Relaxed structures from a DFT study of the CsCl-type RuAl(110) / 7.9 C atoms per nm² / CsCl-type RuAl(110) junction

They can include metastable forms and reference structures, such as a clean host or a free molecule. Learned potentials proposed many of the starting structures, and made any amorphous part.

The stack (Al54C5Ru54), relaxed in r2SCAN under constraints:
113
Lattice="7.3069 0 0 2.4356 8.6113 0 0 0 35" pbc="T T F"
Ru 3.653 0 6.5
Al 6.089 0.861 6.5
Ru 1.218 1.722 6.5
Al 3.653 2.583 6.5
Ru 6.089 3.445 6.5
Al 1.218 4.306 6.5
Ru 3.653 5.167 6.5
Al 6.089 6.028 6.5
Ru 8.525 6.889 6.5
Al 3.653 7.75 6.5
Ru 0 0 8.609
Al 2.436 0.861 8.609
Ru 4.871 1.722 8.609
Al 7.307 2.583 8.609
Ru 2.436 3.445 8.609
Al 4.871 4.306 8.609
Ru 7.307 5.167 8.609
Al 2.436 6.028 8.609
Ru 4.871 6.889 8.609
Al 7.307 7.75 8.609
Al 6.084 0.868 10.706
Ru 1.213 1.724 10.7
Al 3.663 2.578 10.7
Ru 6.087 3.445 10.711
Al 8.524 4.309 10.711
Ru 3.656 5.165 10.709
Al 6.093 6.027 10.705
Ru 8.524 6.893 10.709
Al 3.65 7.752 10.702
Ru 6.096 8.609 10.699
Ru 7.298 0.019 12.812
Al 2.442 0.853 12.781
Ru 4.874 1.718 12.844
Al 7.295 2.593 12.814
Ru 2.448 3.415 12.797
Al 4.875 4.31 12.832
Ru 7.299 5.166 12.828
Al 2.427 6.019 12.813
Ru 4.871 6.902 12.802
Al 7.308 7.74 12.832
Al 1.325 4.324 14.779
Al 3.543 7.652 14.79
Al 6.075 0.832 14.891
Al 3.705 2.643 14.898
Al 6.035 6.052 14.858
Ru 3.597 0.054 15.012
Ru 1.208 1.735 15.018
Ru 3.674 5.171 14.983
Ru 8.458 6.844 15.046
Ru 6.219 3.464 15.116
C 1.914 0.283 16.268
C 7.666 2.826 16.502
Ru 7.324 0.12 17.086
C 3.136 0.451 17.081
Ru 4.883 1.786 17.12
Ru 2.33 3.447 17.065
Al 4.765 4.366 17.08
Al 7.352 5 17.069
Al 2.517 6.078 17.091
Ru 4.877 7.012 17.081
Al 7.393 7.767 17.086
C 7.073 2.177 17.639
C 2.863 1.632 17.906
Ru 1.229 1.807 19.14
Ru 6.208 3.485 19.063
Ru 8.498 6.92 19.144
Ru 3.618 0.105 19.155
Ru 3.702 5.246 19.175
Al 6.092 0.859 19.302
Al 6.085 6.082 19.305
Al 3.616 7.797 19.276
Al 3.777 2.772 19.387
Al 1.334 4.373 19.362
Ru 0.036 0.084 21.346
Al 7.337 2.662 21.348
Al 4.916 4.387 21.343
Ru 7.336 5.226 21.335
Al 2.468 6.1 21.332
Ru 4.903 6.982 21.341
Al 7.346 7.803 21.341
Al 2.466 0.936 21.368
Ru 4.911 1.772 21.353
Ru 2.479 3.503 21.383
Al 6.122 6.097 23.45
Ru 3.691 0.067 23.46
Al 6.126 0.926 23.462
Ru 1.248 1.794 23.464
Al 3.694 2.647 23.469
Ru 6.12 3.509 23.456
Al 1.245 4.38 23.464
Ru 3.689 5.237 23.452
Ru 8.561 6.959 23.452
Al 3.689 7.819 23.458
Ru 0.034 0.068 25.554
Al 2.469 0.929 25.554
Ru 4.905 1.79 25.554
Al 7.341 2.651 25.554
Ru 2.469 3.512 25.554
Al 4.905 4.374 25.554
Ru 7.341 5.235 25.554
Al 2.469 6.096 25.554
Ru 4.905 6.957 25.554
Al 7.341 7.818 25.554
Ru 3.687 0.068 27.664
Al 6.123 0.929 27.664
Ru 1.252 1.79 27.664
Al 3.687 2.651 27.664
Ru 6.123 3.512 27.664
Al 1.252 4.374 27.664
Ru 3.687 5.235 27.664
Al 6.123 6.096 27.664
Ru 8.559 6.957 27.664
Al 3.687 7.818 27.664

The stack (Al54C5Ru54), relaxed in r2SCAN under constraints:
113
Lattice="7.3069 0 0 2.4356 8.6113 0 0 0 35" pbc="T T F"
Ru 3.653 0 6.5
Al 6.089 0.861 6.5
Ru 1.218 1.722 6.5
Al 3.653 2.583 6.5
Ru 6.089 3.445 6.5
Al 1.218 4.306 6.5
Ru 3.653 5.167 6.5
Al 6.089 6.028 6.5
Ru 8.525 6.889 6.5
Al 3.653 7.75 6.5
Ru 0 0 8.609
Al 2.436 0.861 8.609
Ru 4.871 1.722 8.609
Al 7.307 2.583 8.609
Ru 2.436 3.445 8.609
Al 4.871 4.306 8.609
Ru 7.307 5.167 8.609
Al 2.436 6.028 8.609
Ru 4.871 6.889 8.609
Al 7.307 7.75 8.609
Al 6.087 0.865 10.704
Ru 1.215 1.723 10.7
Al 3.658 2.582 10.7
Ru 6.086 3.442 10.709
Al 8.521 4.309 10.714
Ru 3.651 5.167 10.71
Al 6.095 6.024 10.707
Ru 8.525 6.893 10.713
Al 3.651 7.752 10.7
Ru 6.096 8.61 10.701
Ru 7.3 0.016 12.813
Al 2.439 0.852 12.786
Ru 4.874 1.717 12.831
Al 7.302 2.59 12.809
Ru 2.441 3.413 12.808
Al 4.871 4.315 12.814
Ru 7.294 5.157 12.844
Al 2.421 6.018 12.827
Ru 4.87 6.903 12.8
Al 7.307 7.736 12.827
Al 1.33 4.33 14.814
Al 3.554 7.647 14.792
Al 6.057 0.803 14.86
Al 3.726 2.662 14.86
Al 6.039 6.062 14.869
Ru 3.603 0.059 15.009
Ru 1.211 1.737 15.026
Ru 3.682 5.165 14.973
Ru 8.463 6.86 15.05
Ru 6.204 3.46 15.084
C 1.978 0.178 16.311
C 7.024 2.184 16.406
C 2.757 1.377 16.534
Ru 0.041 0.084 17.083
Ru 4.954 1.779 17.114
Ru 2.476 3.474 17.116
Al 4.784 4.387 17.09
Al 7.371 4.998 17.088
Al 2.536 6.082 17.099
Ru 4.905 6.991 17.087
Al 7.34 7.795 17.122
C 7.089 2.185 17.797
C 2.903 1.589 17.955
Ru 6.258 3.54 19.085
Ru 3.663 0.166 19.185
Ru 1.262 1.825 19.174
Ru 3.749 5.275 19.209
Ru 8.551 6.958 19.163
Al 6.117 0.876 19.341
Al 6.116 6.171 19.301
Al 3.688 7.819 19.28
Al 3.817 2.798 19.397
Al 1.392 4.409 19.364
Ru 7.375 5.263 21.337
Al 2.504 6.132 21.346
Ru 0.086 0.113 21.366
Al 2.523 0.962 21.394
Ru 4.965 1.825 21.381
Al 7.384 2.7 21.376
Ru 2.52 3.533 21.402
Al 4.957 4.427 21.366
Ru 4.939 7.013 21.367
Al 7.384 7.841 21.36
Ru 3.74 0.103 23.481
Al 6.174 0.961 23.483
Ru 1.293 1.827 23.485
Al 3.736 2.682 23.492
Ru 6.162 3.547 23.479
Al 1.283 4.416 23.478
Ru 3.728 5.271 23.474
Al 6.169 6.131 23.467
Ru 8.605 6.993 23.471
Al 3.734 7.854 23.484
Ru 0.079 0.104 25.576
Al 2.514 0.965 25.576
Ru 4.95 1.827 25.576
Al 7.385 2.688 25.576
Ru 2.514 3.549 25.576
Al 4.95 4.41 25.576
Ru 7.385 5.271 25.576
Al 2.514 6.132 25.576
Ru 4.95 6.993 25.576
Al 7.385 7.854 25.576
Ru 3.732 0.104 27.685
Al 6.168 0.965 27.685
Ru 1.296 1.827 27.685
Al 3.732 2.688 27.685
Ru 6.168 3.549 27.685
Al 1.296 4.41 27.685
Ru 3.732 5.271 27.685
Al 6.168 6.132 27.685
Ru 8.603 6.993 27.685
Al 3.732 7.854 27.685

The stack (Al54C5Ru54), relaxed in r2SCAN under constraints:
113
Lattice="7.3069 0 0 2.4356 8.6113 0 0 0 35" pbc="T T F"
Ru 3.653 0 6.5
Al 6.089 0.861 6.5
Ru 1.218 1.722 6.5
Al 3.653 2.583 6.5
Ru 6.089 3.445 6.5
Al 1.218 4.306 6.5
Ru 3.653 5.167 6.5
Al 6.089 6.028 6.5
Ru 8.525 6.889 6.5
Al 3.653 7.75 6.5
Ru 0 0 8.609
Al 2.436 0.861 8.609
Ru 4.871 1.722 8.609
Al 7.307 2.583 8.609
Ru 2.436 3.445 8.609
Al 4.871 4.306 8.609
Ru 7.307 5.167 8.609
Al 2.436 6.028 8.609
Ru 4.871 6.889 8.609
Al 7.307 7.75 8.609
Ru 3.657 0.002 10.703
Al 6.094 0.86 10.694
Ru 1.218 1.724 10.699
Al 3.651 2.589 10.705
Ru 6.087 3.446 10.71
Al 1.22 4.308 10.712
Ru 3.654 5.168 10.715
Al 6.084 6.033 10.698
Ru 8.529 6.888 10.707
Al 3.662 7.745 10.712
Ru 0.012 0.012 12.805
Al 2.441 0.855 12.794
Ru 4.885 1.713 12.798
Al 7.306 2.593 12.809
Ru 2.428 3.429 12.83
Al 4.856 4.308 12.841
Ru 7.269 5.171 12.805
Al 2.429 6.015 12.833
Ru 4.885 6.883 12.835
Al 7.313 7.746 12.811
Al 6.079 0.813 14.844
Al 3.755 2.611 14.804
Al 8.504 4.403 14.799
Al 3.573 7.634 14.809
Ru 3.614 0.035 14.984
Ru 1.25 1.766 15.049
Al 6.087 5.992 14.959
Ru 8.491 6.915 14.97
Ru 6.186 3.378 15.052
Ru 3.634 5.096 15.069
C 2.001 0.205 16.3
C 2.784 1.407 16.487
C 7.031 2.244 16.573
Ru 0.072 0.19 17.071
Ru 4.964 1.761 17.082
Al 2.319 3.565 17.079
Al 4.968 4.41 17.1
Ru 7.439 5.096 17.104
Al 2.448 6.23 17.09
Ru 4.892 7.005 17.073
Al 7.368 7.765 17.096
C 7.526 3.059 17.652
C 2.993 1.62 17.907
Ru 1.34 1.953 19.087
Ru 6.243 3.525 19.148
Ru 3.719 5.278 19.145
Ru 3.672 0.188 19.158
Al 6.16 6.166 19.209
Ru 8.584 7.058 19.192
Al 3.701 7.883 19.234
Al 6.157 0.964 19.292
Al 3.849 2.808 19.386
Al 1.295 4.564 19.397
Ru 0.115 0.191 21.324
Al 4.945 4.49 21.349
Al 2.521 6.205 21.33
Ru 4.967 7.068 21.315
Al 7.408 7.919 21.345
Al 2.544 1.029 21.366
Ru 4.982 1.889 21.372
Al 7.399 2.758 21.356
Ru 2.519 3.608 21.363
Ru 7.36 5.344 21.37
Al 3.743 7.917 23.444
Ru 3.744 0.167 23.46
Al 6.189 1.018 23.462
Ru 1.306 1.893 23.465
Al 3.742 2.749 23.465
Ru 6.173 3.61 23.462
Al 1.299 4.479 23.46
Ru 3.735 5.336 23.454
Al 6.162 6.204 23.462
Ru 8.614 7.055 23.454
Ru 0.087 0.169 25.555
Al 2.522 1.03 25.555
Ru 4.958 1.891 25.555
Al 7.394 2.752 25.555
Ru 2.522 3.613 25.555
Al 4.958 4.474 25.555
Ru 7.394 5.335 25.555
Al 2.522 6.197 25.555
Ru 4.958 7.058 25.555
Al 7.394 7.919 25.555
Ru 3.74 0.169 27.664
Al 6.176 1.03 27.664
Ru 1.304 1.891 27.664
Al 3.74 2.752 27.664
Ru 6.176 3.613 27.664
Al 1.304 4.474 27.664
Ru 3.74 5.335 27.664
Al 6.176 6.197 27.664
Ru 8.611 7.058 27.664
Al 3.74 7.919 27.664

The stack (Al54C5Ru54), relaxed in r2SCAN under constraints:
113
Lattice="7.3069 0 0 2.4356 8.6113 0 0 0 35" pbc="T T F"
Ru 3.653 0 6.5
Al 6.089 0.861 6.5
Ru 1.218 1.722 6.5
Al 3.653 2.583 6.5
Ru 6.089 3.445 6.5
Al 1.218 4.306 6.5
Ru 3.653 5.167 6.5
Al 6.089 6.028 6.5
Ru 8.525 6.889 6.5
Al 3.653 7.75 6.5
Ru 0 0 8.609
Al 2.436 0.861 8.609
Ru 4.871 1.722 8.609
Al 7.307 2.583 8.609
Ru 2.436 3.445 8.609
Al 4.871 4.306 8.609
Ru 7.307 5.167 8.609
Al 2.436 6.028 8.609
Ru 4.871 6.889 8.609
Al 7.307 7.75 8.609
Ru 3.652 0 10.705
Al 6.09 0.856 10.71
Ru 1.219 1.718 10.699
Al 3.658 2.578 10.702
Ru 6.086 3.44 10.7
Al 8.517 4.309 10.708
Ru 3.648 5.163 10.706
Al 6.083 6.029 10.704
Ru 8.524 6.889 10.71
Al 3.653 7.746 10.715
Ru 0.017 0.019 12.831
Al 2.449 0.851 12.819
Ru 4.876 1.728 12.821
Al 7.311 2.585 12.791
Ru 2.431 3.423 12.8
Al 4.866 4.308 12.805
Ru 7.284 5.17 12.818
Al 2.439 6.037 12.818
Ru 4.884 6.896 12.831
Al 7.301 7.754 12.817
Al 6.021 0.783 14.846
Al 1.301 4.41 14.781
Al 3.675 2.625 14.851
Al 6.077 6.059 14.95
Al 3.611 7.68 14.889
Ru 6.153 3.386 14.986
Ru 3.69 5.141 14.954
Ru 8.489 6.908 14.952
Ru 3.561 0.068 15.057
Ru 1.236 1.712 15.051
C 7.786 3.233 16.307
C 6.939 2.049 16.503
C 2.717 1.2 16.6
Al 4.856 4.292 16.998
Al 2.385 5.994 16.951
Ru 7.304 0.008 17.097
Ru 4.815 1.668 17.072
Ru 2.411 3.321 17.114
Ru 7.301 5.057 17.059
Ru 4.784 6.916 17.127
Al 7.302 7.642 17.084
C 2.121 0.369 17.614
C 6.771 1.917 17.952
Ru 1.124 1.62 19.134
Ru 5.954 8.514 19.138
Ru 5.964 3.335 19.168
Al 8.359 4.162 19.225
Al 3.59 5.044 19.244
Al 6.143 5.952 19.178
Ru 8.565 6.711 19.175
Al 3.585 2.385 19.279
Al 3.547 7.716 19.301
Al 5.928 0.613 19.365
Ru 4.747 6.673 21.237
Ru 2.363 3.345 21.262
Ru 7.205 5.015 21.307
Al 7.207 7.582 21.347
Al 2.349 0.708 21.352
Ru 4.769 1.564 21.351
Al 7.213 2.441 21.367
Ru 9.661 8.477 21.365
Al 4.83 4.101 21.466
Al 2.276 5.931 21.452
Al 8.435 4.165 23.444
Al 5.987 5.875 23.44
Al 3.569 7.591 23.45
Al 5.993 0.715 23.463
Ru 1.132 1.574 23.463
Al 3.557 2.439 23.454
Ru 6.018 3.285 23.493
Ru 3.556 5.017 23.455
Ru 8.41 6.753 23.488
Ru 5.989 8.457 23.457
Al 2.342 0.713 25.559
Ru 4.778 1.574 25.559
Al 7.214 2.435 25.559
Ru 2.342 3.296 25.559
Al 4.778 4.157 25.559
Ru 7.214 5.018 25.559
Al 2.343 5.88 25.559
Ru 4.778 6.741 25.559
Al 7.214 7.602 25.559
Ru 9.649 8.463 25.559
Al 5.996 0.713 27.668
Ru 1.125 1.574 27.668
Al 3.56 2.435 27.668
Ru 5.996 3.296 27.668
Al 8.432 4.157 27.668
Ru 3.56 5.018 27.668
Al 5.996 5.88 27.668
Ru 8.432 6.741 27.668
Al 3.56 7.602 27.668
Ru 5.996 8.463 27.668

The stack (Al54C5Ru54), relaxed in r2SCAN under constraints:
113
Lattice="7.3069 0 0 2.4356 8.6113 0 0 0 35" pbc="T T F"
Ru 3.653 0 6.5
Al 6.089 0.861 6.5
Ru 1.218 1.722 6.5
Al 3.653 2.583 6.5
Ru 6.089 3.445 6.5
Al 1.218 4.306 6.5
Ru 3.653 5.167 6.5
Al 6.089 6.028 6.5
Ru 8.525 6.889 6.5
Al 3.653 7.75 6.5
Ru 0 0 8.609
Al 2.436 0.861 8.609
Ru 4.871 1.722 8.609
Al 7.307 2.583 8.609
Ru 2.436 3.445 8.609
Al 4.871 4.306 8.609
Ru 7.307 5.167 8.609
Al 2.436 6.028 8.609
Ru 4.871 6.889 8.609
Al 7.307 7.75 8.609
Al 6.093 0.847 10.718
Ru 1.215 1.724 10.715
Al 3.64 2.554 10.682
Ru 6.12 3.431 10.682
Al 1.219 4.308 10.703
Ru 3.63 5.199 10.68
Al 6.085 6.024 10.69
Al 3.646 7.765 10.707
Ru 6.086 8.594 10.746
Ru 8.512 6.875 10.751
Al 4.722 4.108 12.555
Al 2.448 0.895 12.848
Al 7.298 2.565 12.819
Ru 2.387 3.46 12.833
Al 2.446 6.057 12.831
Ru 0.045 0.012 12.858
Ru 4.884 1.698 12.855
Ru 7.221 5.176 12.94
Ru 4.927 6.892 12.895
Al 7.356 7.777 12.873
C 5.526 5.264 13.899
Al 6.099 0.852 14.906
Al 3.716 2.704 14.906
Al 1.382 4.364 14.901
Ru 3.824 5.242 14.958
Al 3.678 7.837 14.961
Ru 3.631 0.194 15.088
Ru 1.243 1.814 15.083
Ru 6.203 3.546 15.09
Ru 8.605 6.914 15.06
Al 6.241 6.384 15.304
C 7.031 2.189 16.424
C 2.724 1.408 16.584
Ru 0.075 0.125 17.135
Ru 4.944 1.814 17.099
Ru 2.466 3.477 17.102
Al 4.777 4.4 17.163
Al 7.419 4.885 17.193
Al 2.555 6.113 17.151
Ru 4.868 7.107 17.194
Al 7.397 7.863 17.172
C 2.233 0.58 17.651
C 7.049 2.208 17.822
Ru 1.248 1.775 19.143
Ru 6.225 3.521 19.137
Ru 3.599 0.121 19.174
Ru 8.512 6.899 19.201
Al 6.051 0.849 19.332
Al 3.727 2.682 19.296
Ru 3.717 5.232 19.254
Al 6.077 6.14 19.331
Al 1.386 4.332 19.395
Al 3.608 7.772 19.372
Ru 7.322 0.062 21.398
Al 2.463 0.899 21.385
Ru 4.898 1.767 21.38
Al 7.337 2.633 21.382
Ru 2.483 3.457 21.408
Al 4.906 4.358 21.379
Ru 7.329 5.207 21.362
Al 2.456 6.072 21.381
Ru 4.891 6.949 21.412
Al 7.325 7.789 21.371
Ru 3.687 0.051 23.497
Al 6.116 0.917 23.5
Ru 1.245 1.773 23.496
Al 3.69 2.63 23.511
Ru 6.12 3.495 23.494
Al 1.246 4.361 23.49
Ru 3.687 5.218 23.494
Al 6.13 6.076 23.495
Ru 8.556 6.945 23.492
Al 3.68 7.805 23.503
Ru 0.03 0.05 25.594
Al 2.466 0.911 25.594
Ru 4.901 1.772 25.594
Al 7.337 2.633 25.594
Ru 2.466 3.495 25.594
Al 4.901 4.356 25.594
Ru 7.337 5.217 25.594
Al 2.466 6.078 25.594
Ru 4.901 6.939 25.594
Al 7.337 7.8 25.594
Ru 3.684 0.05 27.703
Al 6.119 0.911 27.703
Ru 1.248 1.772 27.703
Al 3.684 2.633 27.703
Ru 6.119 3.495 27.703
Al 1.248 4.356 27.703
Ru 3.684 5.217 27.703
Al 6.119 6.078 27.703
Ru 8.555 6.939 27.703
Al 3.684 7.8 27.703

The stack (Al54C5Ru54), relaxed in r2SCAN under constraints:
113
Lattice="7.3069 0 0 2.4356 8.6113 0 0 0 35" pbc="T T F"
Ru 3.653 0 6.5
Al 6.089 0.861 6.5
Ru 1.218 1.722 6.5
Al 3.653 2.583 6.5
Ru 6.089 3.445 6.5
Al 1.218 4.306 6.5
Ru 3.653 5.167 6.5
Al 6.089 6.028 6.5
Ru 8.525 6.889 6.5
Al 3.653 7.75 6.5
Ru 0 0 8.609
Al 2.436 0.861 8.609
Ru 4.871 1.722 8.609
Al 7.307 2.583 8.609
Ru 2.436 3.445 8.609
Al 4.871 4.306 8.609
Ru 7.307 5.167 8.609
Al 2.436 6.028 8.609
Ru 4.871 6.889 8.609
Al 7.307 7.75 8.609
Ru 3.656 0.001 10.71
Al 6.098 0.863 10.718
Ru 1.223 1.718 10.709
Al 3.676 2.575 10.678
Ru 6.095 3.451 10.705
Al 8.521 4.314 10.702
Ru 3.651 5.168 10.706
Al 6.079 6.042 10.695
Ru 8.522 6.898 10.715
Al 3.649 7.756 10.717
Al 2.442 0.842 12.831
Ru 4.872 1.72 12.83
Al 7.29 2.56 12.789
Ru 2.472 3.402 12.762
Al 4.873 4.313 12.804
Ru 7.275 5.202 12.808
Al 2.429 6.025 12.799
Ru 4.858 6.894 12.837
Al 7.298 7.764 12.835
Ru 9.728 8.601 12.87
Al 8.475 4.152 14.592
Al 6.058 0.843 14.903
Al 3.704 2.622 14.89
Al 6.054 6.104 14.895
Al 3.657 7.754 14.905
Ru 3.643 5.189 14.985
Ru 3.645 0.082 15.068
Ru 1.251 1.73 15.074
Ru 6.136 3.488 15.058
Ru 8.55 6.792 15.13
C 1.916 5.144 16.073
C 7.049 2.259 16.393
C 2.281 0.561 16.592
Ru 0.123 0.193 17.115
Ru 4.94 1.857 17.145
Ru 2.518 3.574 17.094
Al 4.845 4.455 17.125
Al 7.402 5.056 17.091
Ru 4.983 7.102 17.114
Al 7.435 7.905 17.162
Al 2.688 6.337 17.405
C 2.796 1.398 17.644
C 7.105 2.288 17.79
Ru 1.334 1.9 19.112
Ru 6.303 3.621 19.108
Ru 3.682 0.232 19.168
Al 6.148 0.969 19.342
Al 3.815 2.784 19.343
Ru 3.823 5.302 19.289
Al 6.16 6.253 19.323
Ru 8.581 7.051 19.264
Al 3.74 7.902 19.349
Al 1.431 4.48 19.4
Ru 0.118 0.194 21.391
Al 2.555 1.023 21.382
Ru 4.997 1.892 21.389
Al 7.427 2.764 21.377
Ru 2.564 3.587 21.413
Al 5.006 4.468 21.406
Ru 7.414 5.335 21.372
Al 2.547 6.196 21.392
Ru 4.979 7.069 21.405
Al 7.404 7.925 21.4
Ru 3.771 0.174 23.504
Al 6.207 1.033 23.503
Ru 1.335 1.895 23.502
Al 3.779 2.75 23.51
Ru 6.209 3.61 23.503
Al 1.329 4.482 23.496
Ru 3.77 5.335 23.502
Al 6.211 6.198 23.499
Ru 8.644 7.063 23.499
Al 3.77 7.924 23.505
Ru 0.118 0.171 25.598
Al 2.554 1.032 25.598
Ru 4.989 1.894 25.598
Al 7.425 2.755 25.598
Ru 2.554 3.616 25.598
Al 4.989 4.477 25.598
Ru 7.425 5.338 25.598
Al 2.554 6.199 25.598
Ru 4.989 7.06 25.598
Al 7.425 7.921 25.598
Ru 3.771 0.171 27.708
Al 6.207 1.032 27.708
Ru 1.336 1.894 27.708
Al 3.771 2.755 27.708
Ru 6.207 3.616 27.708
Al 1.336 4.477 27.708
Ru 3.771 5.338 27.708
Al 6.207 6.199 27.708
Ru 8.643 7.06 27.708
Al 3.771 7.921 27.708

The stack (Al53C5Ru53), relaxed in r2SCAN under constraints:
111
Lattice="7.3069 0 0 2.4356 8.6113 0 0 0 35" pbc="T T F"
Ru 3.653 0 6.5
Al 6.089 0.861 6.5
Ru 1.218 1.722 6.5
Al 3.653 2.583 6.5
Ru 6.089 3.445 6.5
Al 1.218 4.306 6.5
Ru 3.653 5.167 6.5
Al 6.089 6.028 6.5
Ru 8.525 6.889 6.5
Al 3.653 7.75 6.5
Ru 0 0 8.609
Al 2.436 0.861 8.609
Ru 4.871 1.722 8.609
Al 7.307 2.583 8.609
Ru 2.436 3.445 8.609
Al 4.871 4.306 8.609
Ru 7.307 5.167 8.609
Al 2.436 6.028 8.609
Ru 4.871 6.889 8.609
Al 7.307 7.75 8.609
Al 6.084 0.866 10.708
Ru 1.216 1.724 10.698
Al 3.654 2.584 10.711
Ru 6.086 3.444 10.704
Al 8.524 4.309 10.723
Ru 3.652 5.169 10.707
Al 6.095 6.024 10.707
Ru 8.528 6.891 10.707
Al 3.657 7.751 10.706
Ru 6.097 8.61 10.702
Ru 7.308 0.016 12.807
Al 2.448 0.846 12.775
Ru 4.868 1.719 12.834
Al 7.299 2.592 12.793
Ru 2.433 3.418 12.835
Al 4.859 4.307 12.81
Ru 7.284 5.16 12.84
Al 2.422 6.01 12.822
Ru 4.883 6.889 12.809
Al 7.307 7.739 12.818
Al 3.576 7.652 14.801
Al 6.049 0.805 14.878
Al 3.693 2.643 14.916
Al 1.274 4.354 14.869
Al 6.089 6.017 14.947
Ru 3.613 0.031 14.977
Ru 1.231 1.745 14.999
Ru 6.167 3.412 15.023
Ru 3.677 5.151 14.98
Ru 8.501 6.877 14.991
C 2.012 0.196 16.301
C 7.125 2.296 16.382
C 2.662 1.436 16.526
Ru 0.057 0.126 17.057
Ru 4.989 1.795 17.142
Al 4.849 4.381 17.072
Al 2.464 6.067 17.064
Ru 4.864 6.994 17.062
Al 7.356 7.736 17.077
C 7.152 2.276 17.764
C 2.991 1.7 17.869
Ru 3.684 0.17 19.123
Ru 1.339 1.885 19.132
Ru 6.256 3.528 19.109
Ru 8.606 6.993 19.15
Ru 3.772 5.321 19.172
Al 6.182 6.166 19.184
Al 3.718 7.874 19.236
Al 6.152 0.905 19.295
Al 3.808 2.838 19.314
Al 1.364 4.47 19.3
Ru 0.113 0.146 21.328
Al 2.551 0.989 21.334
Ru 4.976 1.858 21.326
Al 7.406 2.729 21.323
Ru 2.534 3.573 21.339
Al 4.97 4.449 21.323
Ru 7.382 5.303 21.302
Al 2.519 6.162 21.311
Ru 4.97 7.036 21.31
Al 7.402 7.881 21.303
Ru 3.76 0.14 23.424
Al 6.19 1 23.43
Ru 1.316 1.864 23.431
Al 3.759 2.718 23.436
Ru 6.187 3.581 23.431
Al 1.307 4.454 23.425
Ru 3.75 5.306 23.428
Al 6.188 6.168 23.424
Ru 8.626 7.032 23.425
Al 3.762 7.888 23.433
Ru 0.1 0.14 25.526
Al 2.536 1.001 25.526
Ru 4.971 1.862 25.526
Al 7.407 2.723 25.526
Ru 2.536 3.584 25.526
Al 4.971 4.445 25.526
Ru 7.407 5.306 25.526
Al 2.536 6.167 25.526
Ru 4.971 7.029 25.526
Al 7.407 7.89 25.526
Ru 3.753 0.14 27.635
Al 6.189 1.001 27.635
Ru 1.318 1.862 27.635
Al 3.753 2.723 27.635
Ru 6.189 3.584 27.635
Al 1.318 4.445 27.635
Ru 3.753 5.306 27.635
Al 6.189 6.167 27.635
Ru 8.625 7.029 27.635
Al 3.753 7.89 27.635

The stack (Al49C5Ru49), relaxed in r2SCAN under constraints:
103
Lattice="7.3069 0 0 2.4356 8.6113 0 0 0 35" pbc="T T F"
Ru 3.653 0 6.5
Al 6.089 0.861 6.5
Ru 1.218 1.722 6.5
Al 3.653 2.583 6.5
Ru 6.089 3.445 6.5
Al 1.218 4.306 6.5
Ru 3.653 5.167 6.5
Al 6.089 6.028 6.5
Ru 8.525 6.889 6.5
Al 3.653 7.75 6.5
Ru 0 0 8.609
Al 2.436 0.861 8.609
Ru 4.871 1.722 8.609
Al 7.307 2.583 8.609
Ru 2.436 3.445 8.609
Al 4.871 4.306 8.609
Ru 7.307 5.167 8.609
Al 2.436 6.028 8.609
Ru 4.871 6.889 8.609
Al 7.307 7.75 8.609
Ru 3.656 0.001 10.699
Al 6.077 0.875 10.701
Ru 1.213 1.722 10.711
Al 3.638 2.59 10.71
Ru 6.081 3.449 10.705
Al 1.223 4.302 10.732
Ru 3.655 5.159 10.715
Al 6.103 6.025 10.696
Ru 8.535 6.894 10.702
Al 3.666 7.745 10.698
Ru 7.305 0.012 12.785
Al 2.445 0.845 12.791
Ru 4.847 1.744 12.833
Al 7.289 2.595 12.793
Al 4.86 4.306 12.836
Ru 7.29 5.169 12.84
Al 2.426 5.991 12.798
Ru 4.897 6.872 12.811
Al 7.296 7.739 12.791
Ru 2.428 3.401 12.895
Al 6 0.734 14.728
Al 3.563 7.627 14.686
Al 8.519 4.298 14.858
Ru 3.624 0.064 15.032
Al 3.717 2.655 14.998
Ru 6.174 3.475 15.035
Ru 3.676 5.195 15.043
Al 6.092 6.066 14.965
Ru 8.526 6.876 15.022
Ru 1.174 1.661 15.185
C 1.946 0.102 16.101
C 6.763 1.893 16.112
C 2.073 5.493 16.352
C 1.982 6.748 17.042
Ru 5.142 1.928 17.151
Ru 2.586 3.698 17.207
Al 5.022 4.52 17.201
Ru 7.444 5.404 17.177
Ru 4.906 7.208 17.182
Al 7.433 8.006 17.186
Al 2.661 1.265 17.526
Al 7.594 2.926 17.557
C 3.03 6.955 17.999
Ru 3.807 5.524 19.261
Ru 8.763 7.204 19.306
Ru 3.906 0.26 19.366
Al 6.293 1.193 19.424
Al 3.857 2.92 19.395
Ru 6.229 3.763 19.385
Al 1.394 4.62 19.419
Al 6.271 6.308 19.389
Ru 1.446 2.063 19.525
Al 3.901 8.149 19.491
Ru 0.192 0.318 21.505
Ru 5.058 2.037 21.509
Al 7.462 2.92 21.549
Ru 2.641 3.779 21.511
Al 5.066 4.625 21.515
Ru 7.515 5.498 21.505
Al 2.649 6.347 21.507
Ru 5.076 7.185 21.506
Al 7.515 8.067 21.522
Al 2.668 1.144 21.554
Ru 3.854 0.317 23.615
Al 6.289 1.178 23.615
Ru 1.418 2.039 23.615
Al 3.854 2.901 23.615
Ru 6.289 3.762 23.615
Al 1.418 4.623 23.615
Ru 3.854 5.484 23.615
Al 6.289 6.345 23.615
Ru 8.725 7.206 23.615
Al 3.854 8.067 23.615
Ru 0.2 0.317 25.724
Al 2.636 1.178 25.724
Ru 5.072 2.039 25.724
Al 7.507 2.901 25.724
Ru 2.636 3.762 25.724
Al 5.072 4.623 25.724
Ru 7.507 5.484 25.724
Al 2.636 6.345 25.724
Ru 5.072 7.206 25.724
Al 7.507 8.067 25.724
